Relaxed surfaces of Fe5B2Co (Pmmn)

Miller indices refer to the conventional cell with roughly a = 2.9 Å, b = 2.9 Å, c = 19.1 Å. A slab's termination, or an adsorbate's site, needn't be the most stable one. Unless it was free, the lattice is the bulk crystal's, which may come from another functional.

A (111) slab (24 B, 12 Co and 60 Fe atoms, net moment 172.5 μB), relaxed in r2SCAN:
96
Lattice="4.0728 0 0 2.021 19.1207 0 0 0 25.7751" pbc="T T F"
B 0.98 2.905 7.054
Fe 3.079 3.521 7.225
Fe 1.021 5.005 7.36
Co 3.06 6.339 7.597
B 2 18.12 7.631
B 2.049 1.727 7.67
Fe 1.024 7.707 7.676
Fe 3.058 9.187 7.799
Fe 4.086 18.724 7.787
Fe 4.093 1.124 7.872
Fe 5.093 10.552 7.942
Fe 3.061 12.033 8.115
Co 5.093 13.399 8.32
B 3.054 16.94 8.306
Fe 3.057 14.752 8.363
Fe 5.114 16.348 8.495
B 3.026 2.572 9.053
Fe 1.011 3.25 9.2
Fe 3.057 4.769 9.366
Co 1.022 6.12 9.521
B 4.035 17.79 9.621
Fe 3.058 7.525 9.659
Fe 1.022 8.962 9.802
Fe 2.028 18.46 9.764
Fe 2.025 0.892 9.9
Fe 3.058 10.362 9.941
B 4.066 1.513 9.988
Fe 5.094 11.802 10.089
Co 3.057 13.211 10.239
Fe 5.091 14.571 10.349
Fe 3.045 16.097 10.501
B 5.074 16.739 10.584
B 1.011 2.382 11.134
Fe 3.052 3.018 11.205
Fe 1.019 4.561 11.38
Co 3.059 5.908 11.529
Fe 1.024 7.311 11.672
B 2.029 17.623 11.706
Fe 3.06 8.751 11.818
Fe 4.063 18.228 11.764
Fe 4.081 0.67 11.962
B 2.042 1.272 12.035
Fe 5.097 10.147 11.959
Fe 3.061 11.589 12.102
Co 5.097 12.996 12.242
Fe 3.059 14.343 12.379
Fe 5.095 15.879 12.547
B 3.058 16.516 12.61
B 3.067 2.171 13.165
Fe 1.029 2.808 13.228
Fe 3.065 4.344 13.397
Co 1.028 5.691 13.533
Fe 3.064 7.098 13.673
B 4.082 17.415 13.74
Fe 1.027 8.54 13.817
Fe 2.044 18.017 13.814
Fe 2.061 0.459 14.011
Fe 3.064 9.936 13.957
B 4.096 1.064 14.069
Fe 5.101 11.376 14.103
Co 3.066 12.779 14.246
Fe 5.106 14.126 14.395
Fe 3.073 15.669 14.57
B 5.114 16.305 14.641
B 1.051 1.948 15.191
Fe 3.08 2.59 15.274
Fe 1.034 4.116 15.426
Co 3.068 5.476 15.536
Fe 1.031 6.885 15.686
Fe 3.066 8.325 15.834
B 2.059 17.174 15.787
Fe 4.099 17.795 15.875
Fe 4.096 0.227 16.011
Fe 1.03 9.725 15.973
Fe 3.067 11.162 16.116
B 2.09 0.897 16.154
Co 5.103 12.567 16.254
Fe 3.068 13.918 16.409
Fe 5.113 15.437 16.575
B 3.099 16.115 16.722
Fe 1.01 2.339 17.28
Fe 3.067 3.935 17.412
B 3.07 1.747 17.469
Co 1.031 5.288 17.455
Fe 3.063 6.654 17.66
Fe 1.032 8.135 17.833
Fe 2.032 17.563 17.903
Fe 3.066 9.5 17.977
Fe 4.06 19.083 17.988
B 4.124 0.567 18.144
Fe 5.1 10.981 18.099
B 4.076 16.96 18.105
Co 3.065 12.348 18.178
Fe 5.104 13.682 18.415
Fe 3.046 15.166 18.55
B 5.144 15.782 18.722

A (110) slab (24 B, 12 Co and 60 Fe atoms, net moment 172.6 μB), relaxed in r2SCAN with the first 32 atoms held:
96
Lattice="4.0728 0 0 0 19.012 0 0 0 25.34" pbc="T T F"
Fe 0.008 0.797 11.143
B 2.044 1.407 11.143
B 0.008 17.605 11.143
Fe 2.044 18.215 11.143
B 3.07 2.411 12.161
Fe 1.034 3.068 12.161
Fe 3.07 4.611 12.161
Co 1.034 5.962 12.161
Fe 3.07 7.366 12.161
Fe 1.034 8.807 12.161
Fe 3.07 10.205 12.161
Fe 1.034 11.646 12.161
Co 3.07 13.05 12.161
Fe 1.034 14.401 12.161
Fe 3.07 15.944 12.161
B 1.034 16.601 12.161
Fe 2.059 0.797 13.179
B 0.023 1.407 13.179
B 2.059 17.605 13.179
Fe 0.023 18.215 13.179
B 1.049 2.411 14.197
Fe 3.085 3.068 14.197
Fe 1.049 4.611 14.197
Co 3.085 5.962 14.197
Fe 1.049 7.366 14.197
Fe 3.085 8.807 14.197
Fe 1.049 10.205 14.197
Fe 3.085 11.646 14.197
Co 1.049 13.05 14.197
Fe 3.085 14.401 14.197
Fe 1.049 15.944 14.197
B 3.085 16.601 14.197
B 2.014 1.363 7.014
B 4.051 17.649 7.014
Fe 0.02 0.732 7.123
Fe 2.057 18.28 7.123
B 3.07 2.447 7.83
B 1.034 16.565 7.83
Fe 1.052 3.013 8.086
Fe 3.069 4.608 8.117
Fe 3.072 7.329 8.139
Fe 1.031 8.82 8.119
Fe 3.067 10.192 8.119
Fe 1.036 11.683 8.139
Fe 1.033 14.404 8.117
Fe 3.088 15.999 8.086
Co 1.032 5.953 8.211
Co 3.068 13.059 8.211
Fe 2.041 0.775 9.12
B 4.052 1.459 9.056
B 2.016 17.553 9.056
Fe 0.005 18.237 9.12
B 1.015 2.406 10.122
Fe 3.056 3.047 10.105
Fe 1.029 4.587 10.116
Co 3.067 5.948 10.141
Fe 1.031 7.36 10.132
Fe 3.068 8.804 10.128
Fe 1.032 10.208 10.128
Fe 3.067 11.652 10.132
Co 1.031 13.064 10.141
Fe 3.065 14.425 10.116
Fe 1.02 15.965 10.105
B 3.051 16.606 10.122
B 2.078 1.413 15.23
B 0.041 17.599 15.23
Fe 0.038 0.789 15.252
Fe 2.074 18.223 15.252
Fe 1.057 3.051 16.212
Fe 3.086 4.585 16.222
Co 1.048 5.947 16.214
Fe 3.085 7.361 16.225
Fe 1.049 8.805 16.229
Fe 3.085 10.207 16.229
Fe 1.048 11.651 16.225
Co 3.084 13.065 16.214
Fe 1.049 14.427 16.222
Fe 3.093 15.961 16.212
B 3.117 2.366 16.274
B 1.081 16.646 16.274
Fe 2.042 0.798 17.286
Fe 0.005 18.214 17.286
B 0.024 1.367 17.515
B 2.06 17.645 17.515
Fe 3.059 3.094 18.205
Fe 1.048 4.595 18.237
Co 3.082 5.956 18.15
Fe 1.044 7.329 18.21
Fe 3.083 8.82 18.246
Fe 1.047 10.192 18.246
Fe 3.08 11.683 18.21
Co 1.045 13.056 18.15
Fe 3.084 14.417 18.237
Fe 1.022 15.918 18.205
B 1.08 2.465 18.3
B 3.116 16.547 18.3

A (001) slab (4 B, 2 Co and 10 Fe atoms, net moment 27.8 μB), relaxed in r2SCAN:
16
Lattice="2.869 0 0 0 2.8908 0 0 0 31.5578" pbc="T T F"
Fe 2.152 2.168 7.176
B 0.717 0.723 7.605
B 0.717 2.168 8.665
Fe 2.152 0.723 9.372
Fe 0.717 2.168 10.881
Co 2.152 0.723 12.239
Fe 0.717 2.168 13.638
Fe 2.152 0.723 15.08
Fe 0.717 2.168 16.478
Fe 2.152 0.723 17.92
Co 0.717 2.168 19.319
Fe 2.152 0.723 20.677
Fe 0.717 2.168 22.185
B 2.152 0.723 22.893
B 2.152 2.168 23.953
Fe 0.717 0.723 24.381

A (112) slab (24 B, 12 Co and 60 Fe atoms, net moment 173.3 μB), relaxed in r2SCAN with the first 35 atoms held:
96
Lattice="4.0728 0 0 -0.0307 19.4433 0 0 0 25.7851" pbc="T T F"
B 3.024 17.086 10.694
Fe 3.039 7.629 10.75
Fe 1.003 9.039 11.052
Fe 3.039 10.405 11.345
Fe 1.003 11.814 11.647
B 1.018 2.358 11.704
Fe 3.055 3 11.841
Co 3.039 13.187 11.941
B -0.023 17.855 11.9
Fe 2.013 18.451 12.027
Fe 1.018 4.509 12.165
Fe 1.003 14.508 12.224
Fe 0.008 0.566 12.361
Co 3.055 5.83 12.448
B 2.044 1.162 12.489
Fe 3.039 16.017 12.547
Fe 1.018 7.202 12.742
B 1.003 16.659 12.685
Fe 3.055 8.612 13.044
Fe 1.018 9.978 13.336
Fe 3.055 11.388 13.638
B 3.07 1.931 13.695
Fe 1.034 2.573 13.832
Co 1.018 12.76 13.932
B 2.029 17.428 13.891
Fe -0.008 18.024 14.018
Fe 3.07 4.082 14.156
Fe 3.055 14.081 14.215
Fe 2.059 0.14 14.352
Co 1.034 5.403 14.439
B 0.023 0.736 14.48
Fe 1.018 15.591 14.538
Fe 3.07 6.776 14.733
B 3.055 16.233 14.676
Fe 1.034 8.186 15.035
Fe 1.003 9.907 7.256
Fe 3.036 11.367 7.38
B 0.978 3.272 7.699
Fe 1.005 12.702 7.751
Fe 3.075 3.867 7.937
B 4.019 18.776 7.898
Co 3.038 14.038 8.102
Fe 2.031 19.359 8.115
B 2.045 2.041 8.201
Fe 1.013 5.34 8.203
Fe 0.017 1.421 8.346
Fe 1.004 15.357 8.269
B 1 17.534 8.449
Co 3.048 6.668 8.554
Fe 3.06 16.928 8.574
Fe 1.011 7.977 8.835
Fe 3.042 9.422 8.941
Fe 1.002 10.828 9.37
B 3.022 2.746 9.662
Fe 3.037 12.247 9.684
B 1.984 18.24 9.847
Fe 1.01 3.412 9.868
Co 1.001 13.624 9.979
Fe -0.023 18.895 10.055
Fe 3.05 4.914 10.169
Fe 3.037 14.965 10.236
Fe 2.025 0.987 10.339
B 4.065 1.603 10.487
Co 1.011 6.233 10.478
Fe 0.993 16.465 10.543
Fe 3.064 9.564 15.323
Fe 1.024 10.964 15.628
B 1.052 1.495 15.689
Fe 3.081 2.123 15.833
Co 3.057 12.345 15.906
B 0.007 16.984 15.896
Fe 2.047 17.599 16.042
Fe 1.034 3.635 16.141
Fe 1.02 13.679 16.196
Fe -0.007 19.131 16.326
Co 3.07 4.984 16.405
B 2.09 0.341 16.532
Fe 3.063 15.174 16.512
B 1.049 15.838 16.721
Fe 1.034 6.401 16.793
Fe 3.069 7.82 16.973
Fe 1.029 9.137 17.368
Fe 3.06 10.583 17.584
Fe 1.014 1.655 17.802
Co 1.021 11.933 17.795
B 3.073 1.046 17.931
Fe -0.018 17.161 18.038
Fe 3.07 3.215 18.083
Fe 3.056 13.234 18.168
B 2.026 16.538 18.181
Co 1.033 4.522 18.27
Fe 2.01 18.665 18.27
Fe 0.997 14.707 18.443
B 0.023 19.249 18.486
Fe 3.059 5.874 18.551
B 3.093 15.301 18.678
